Relaxed crystal structures

YNb3S6 (P6322), relaxed in r2SCAN+rVV10:
{"group": "P6_322", "cell": {"a": 5.802, "c": 13.72}, "sites": [["Y", "2c", "1/3", "2/3", 0.25], ["Nb", "2a", 0, 0, 0], ["Nb", "4f", "1/3", "2/3", 1], ["S", "12i", 0.3329, 0.0043, 0.3855]]}

KNbS2 (R3m), relaxed in r2SCAN+rVV10:
{"group": "R3m", "cell": {"a": 3.455, "c": 23.053}, "sites": [["K", "3a", 0, 0, 0.1672], ["Nb", "3a", 0, 0, -0.001], ["S", "3a", 0, 0, 0.7324], ["S", "3a", 0, 0, 0.5994]]}

KNbS2 (P-6m2), relaxed in r2SCAN+rVV10:
{"group": "P-6m2", "cell": {"a": 3.444, "c": 7.742}, "sites": [["K", "1b", 0, 0, 0.5], ["Nb", "1a", 0, 0, 0], ["S", "2h", "1/3", "2/3", 0.1988]]}

KNbS2 (P63/mmc), relaxed in r2SCAN+rVV10:
{"group": "P6_3/mmc", "cell": {"a": 3.463, "c": 15.259}, "sites": [["K", "2a", 0, 0, 0], ["Nb", "2c", "1/3", "2/3", 0.25], ["S", "4f", "1/3", "2/3", 0.6498]]}

KNbS2 (P21/m), relaxed in r2SCAN+rVV10:
{"group": "P2_1/m", "cell": {"a": 6.192, "b": 3.527, "c": 7.763, "beta": 106.35}, "sites": [["K", "2e", 0.7219, 0.25, 0.4871], ["Nb", "2e", 0.1968, 0.25, -0.0041], ["S", "2e", 0.9873, 0.25, 0.2239], ["S", "2e", 0.5277, 0.25, 0.8283]]}

KNbS2 (P-6m2), relaxed in r2SCAN+rVV10:
{"group": "P-6m2", "cell": {"a": 3.46, "c": 7.637}, "sites": [["K", "1f", "2/3", "1/3", 0.5], ["Nb", "1a", 0, 0, 0], ["S", "2h", "1/3", "2/3", 0.2003]]}
